Relaxed crystal structures

ZrGaAl (Cmmm), relaxed in r2SCAN:
{"group": "Cmmm", "cell": {"a": 12.796, "b": 4.022, "c": 4.121}, "sites": [["Zr", "4g", 0.3468, 0, 0], ["Ga", "4h", 0.1708, 0, 0.5], ["Al", "2c", 0.5, 0, 0.5], ["Al", "2a", 0, 0, 0]]}

Zr3TaN4 (Cmmm), relaxed in r2SCAN:
{"group": "Cmmm", "cell": {"a": 9.066, "b": 6.406, "c": 3.207}, "sites": [["Ta", "2a", 0, 0, 0], ["Zr", "2b", 0.5, 0, 0], ["Zr", "4f", 0.25, 0.25, 0.5], ["N", "4g", 0.2452, 0, 0], ["N", "4j", 0, 0.2402, 0.5]]}

Zr2AlSi3 (Amm2), relaxed in r2SCAN:
{"group": "Amm2", "cell": {"a": 3.709, "b": 3.774, "c": 14.649}, "sites": [["Zr", "2a", 0, 0, 0.104], ["Zr", "2b", 0.5, 0, 0.9053], ["Al", "2a", 0, 0, 0.7547], ["Si", "2b", 0.5, 0, 0.2539], ["Si", "2a", 0, 0, 0.449], ["Si", "2b", 0.5, 0, 0.5598]]}

Zr2GeSi3 (Amm2), relaxed in r2SCAN:
{"group": "Amm2", "cell": {"a": 3.693, "b": 3.723, "c": 14.952}, "sites": [["Zr", "2a", 0, 0, 0.1045], ["Zr", "2b", 0.5, 0, 0.8956], ["Ge", "2a", 0, 0, 0.7497], ["Si", "2b", 0.5, 0, 0.2503], ["Si", "2a", 0, 0, 0.4488], ["Si", "2b", 0.5, 0, 0.5509]]}

Zr4GaSi7 (Imm2), relaxed in r2SCAN:
{"group": "Imm2", "cell": {"a": 7.36, "b": 3.715, "c": 14.823}, "sites": [["Zr", "2a", 0, 0, 0.1064], ["Zr", "2b", 0, 0.5, 0.603], ["Zr", "4c", 0.2535, 0, 0.8979], ["Ga", "2a", 0, 0, 0.7506], ["Si", "2b", 0, 0.5, 0.2513], ["Si", "4c", 0.2468, 0, 0.2516], ["Si", "2a", 0, 0, 0.4514], ["Si", "2b", 0, 0.5, 0.9464], ["Si", "4c", 0.2511, 0, 0.5538]]}
